Relaxed structures from a DFT study of SiH3(NMe2) adsorbed on bare Cu(100)

They can include metastable forms and reference structures, such as a clean host or a free molecule. Learned potentials proposed many of the starting structures, and made any amorphous part.

A slab (C2Cu64H9NSi), relaxed in r2SCAN+rVV10 with the first 32 atoms held:
77
Lattice="10.07 0 0 0 10.07 0 0 0 26" pbc="T T F"
Cu 1.259 1.259 5
Cu 3.776 1.259 5
Cu 6.294 1.259 5
Cu 8.811 1.259 5
Cu 1.259 3.776 5
Cu 3.776 3.776 5
Cu 6.294 3.776 5
Cu 8.811 3.776 5
Cu 1.259 6.294 5
Cu 3.776 6.294 5
Cu 6.294 6.294 5
Cu 8.811 6.294 5
Cu 1.259 8.811 5
Cu 3.776 8.811 5
Cu 6.294 8.811 5
Cu 8.811 8.811 5
Cu 0 0 6.78
Cu 2.518 0 6.78
Cu 5.035 0 6.78
Cu 7.553 0 6.78
Cu 0 2.518 6.78
Cu 2.518 2.518 6.78
Cu 5.035 2.518 6.78
Cu 7.553 2.518 6.78
Cu 0 5.035 6.78
Cu 2.518 5.035 6.78
Cu 5.035 5.035 6.78
Cu 7.553 5.035 6.78
Cu 0 7.553 6.78
Cu 2.518 7.553 6.78
Cu 5.035 7.553 6.78
Cu 7.553 7.553 6.78
Cu 1.264 1.254 8.57
Cu 3.785 1.253 8.566
Cu 6.312 1.277 8.585
Cu 8.811 1.262 8.563
Cu 1.256 3.778 8.562
Cu 3.783 3.772 8.562
Cu 6.308 3.78 8.595
Cu 8.793 3.795 8.614
Cu 1.242 6.278 8.583
Cu 3.768 6.302 8.557
Cu 6.295 6.293 8.569
Cu 8.807 6.281 8.593
Cu 1.265 8.804 8.566
Cu 3.775 8.813 8.576
Cu 6.286 8.82 8.557
Cu 8.816 8.806 8.563
Cu 2.516 0.002 10.306
Cu 0.032 2.489 10.32
Cu 2.534 2.519 10.292
Cu 5.04 2.512 10.309
Cu 2.532 5.034 10.299
Cu 4.984 5.041 10.298
Cu 0.006 7.549 10.308
Cu 5.039 7.549 10.292
Cu 2.52 7.551 10.302
Cu 7.546 7.604 10.297
Cu -0.001 10.056 10.292
Cu 5.037 10.068 10.303
Cu 7.554 10.056 10.3
Cu 7.582 2.466 10.398
Cu 0.052 5.009 10.392
Cu 7.443 5.144 10.404
H 7.502 2.671 11.977
Si 8.777 3.819 11.953
H 9.911 5.11 11.966
H 7.623 4.963 12.062
N 9.415 3.2 13.427
H 0.942 4.566 13.536
H 8.077 1.582 13.554
C 8.874 2.05 14.129
C 0.492 3.763 14.118
H 9.663 1.308 14.296
H 1.249 2.988 14.282
H 8.471 2.341 15.107
H 0.201 4.167 15.096

A slab (C2Cu64H9NSi), relaxed in rev-vdW-DF2 with the first 32 atoms held:
77
Lattice="10.204 0 0 0 10.204 0 0 0 26.3458" pbc="T T F"
Cu 1.276 1.276 5.066
Cu 3.826 1.276 5.066
Cu 6.378 1.276 5.066
Cu 8.928 1.276 5.066
Cu 1.276 3.826 5.066
Cu 3.826 3.826 5.066
Cu 6.378 3.826 5.066
Cu 8.928 3.826 5.066
Cu 1.276 6.378 5.066
Cu 3.826 6.378 5.066
Cu 6.378 6.378 5.066
Cu 8.928 6.378 5.066
Cu 1.276 8.928 5.066
Cu 3.826 8.928 5.066
Cu 6.378 8.928 5.066
Cu 8.928 8.928 5.066
Cu 0 0 6.87
Cu 2.551 0 6.87
Cu 5.102 0 6.87
Cu 7.653 0 6.87
Cu 0 2.551 6.87
Cu 2.551 2.551 6.87
Cu 5.102 2.551 6.87
Cu 7.653 2.551 6.87
Cu 0 5.102 6.87
Cu 2.551 5.102 6.87
Cu 5.102 5.102 6.87
Cu 7.653 5.102 6.87
Cu 0 7.653 6.87
Cu 2.551 7.653 6.87
Cu 5.102 7.653 6.87
Cu 7.653 7.653 6.87
Cu 1.294 1.306 8.718
Cu 3.824 1.279 8.687
Cu 6.394 1.265 8.663
Cu 8.96 1.304 8.699
Cu 1.293 3.809 8.709
Cu 3.797 3.809 8.718
Cu 6.376 3.833 8.665
Cu 8.937 3.829 8.672
Cu 3.798 6.347 8.698
Cu 1.273 6.37 8.672
Cu 6.364 6.387 8.675
Cu 8.917 6.389 8.674
Cu 1.27 8.931 8.666
Cu 3.837 8.913 8.663
Cu 6.38 8.926 8.684
Cu 8.919 8.942 8.675
Cu 5.1 0.003 10.424
Cu 7.652 0.005 10.438
Cu 10.202 0.019 10.428
Cu 5.183 2.545 10.413
Cu 7.664 2.552 10.431
Cu 5.083 5.105 10.427
Cu 7.624 5.103 10.421
Cu 10.154 5.152 10.447
Cu 2.551 7.644 10.431
Cu -0.001 7.682 10.421
Cu 5.097 7.655 10.438
Cu 7.651 7.655 10.442
Cu 2.558 10.125 10.413
Cu 0 2.612 10.539
Cu 2.489 5.106 10.537
Cu 2.691 2.415 10.606
H 0.045 2.649 12.155
H 2.446 5.064 12.152
Si 1.212 3.889 12.251
N 2.475 2.638 12.696
H 1.113 1.014 12.905
H 4.088 4.015 12.895
H 2.805 0.65 13.344
H 4.469 2.328 13.336
C 2.014 1.416 13.385
C 3.696 3.112 13.379
H 0.593 4.507 13.473
H 1.786 1.63 14.446
H 3.484 3.341 14.44

A slab (C2Cu64H9NSi), relaxed in vdW-DF2 with the first 32 atoms held:
77
Lattice="10.6168 0 0 0 10.6168 0 0 0 27.4118" pbc="T T F"
Cu 1.327 1.327 5.271
Cu 3.981 1.327 5.271
Cu 6.636 1.327 5.271
Cu 9.289 1.327 5.271
Cu 1.327 3.981 5.271
Cu 3.981 3.981 5.271
Cu 6.636 3.981 5.271
Cu 9.289 3.981 5.271
Cu 1.327 6.636 5.271
Cu 3.981 6.636 5.271
Cu 6.636 6.636 5.271
Cu 9.289 6.636 5.271
Cu 1.327 9.289 5.271
Cu 3.981 9.289 5.271
Cu 6.636 9.289 5.271
Cu 9.289 9.289 5.271
Cu 0 0 7.148
Cu 2.655 0 7.148
Cu 5.308 0 7.148
Cu 7.963 0 7.148
Cu 0 2.655 7.148
Cu 2.655 2.655 7.148
Cu 5.308 2.655 7.148
Cu 7.963 2.655 7.148
Cu 0 5.308 7.148
Cu 2.655 5.308 7.148
Cu 5.308 5.308 7.148
Cu 7.963 5.308 7.148
Cu 0 7.963 7.148
Cu 2.655 7.963 7.148
Cu 5.308 7.963 7.148
Cu 7.963 7.963 7.148
Cu 6.635 1.32 9.019
Cu 9.288 1.321 9.02
Cu 6.637 3.988 9.018
Cu 9.29 3.986 9.019
Cu 1.325 6.633 9.024
Cu 3.988 6.635 9.022
Cu 6.64 6.641 9.029
Cu 9.286 6.64 9.028
Cu 1.321 9.29 9.019
Cu 3.989 9.29 9.018
Cu 6.64 9.287 9.03
Cu 9.284 9.286 9.028
Cu 1.348 1.348 9.064
Cu 3.958 1.35 9.065
Cu 1.35 3.961 9.068
Cu 3.958 3.962 9.065
Cu 5.346 2.659 10.817
Cu 7.962 2.654 10.847
Cu 10.576 2.652 10.831
Cu 2.664 5.347 10.838
Cu 5.318 5.312 10.841
Cu 10.609 5.312 10.832
Cu 2.655 7.966 10.845
Cu 2.658 10.576 10.826
Cu 5.309 10.615 10.842
Cu 10.609 10.612 10.834
Cu 7.961 0.003 10.854
Cu 7.963 5.307 10.852
Cu 0.003 7.963 10.851
Cu 5.307 7.964 10.853
Cu 7.963 7.963 10.859
Cu 2.642 2.655 11.065
H 2.298 0.48 13.536
H 4.515 1.527 13.545
N 2.663 2.577 13.571
H 2.723 5.227 13.584
H 0.842 1.473 13.683
H 4.673 3.286 13.673
H 0.532 4.149 13.733
C 1.88 1.377 14.002
C 4.089 2.424 14.001
Si 1.946 4.107 14.157
H 1.912 1.246 15.093
H 4.172 2.331 15.093
H 2.026 4.152 15.643
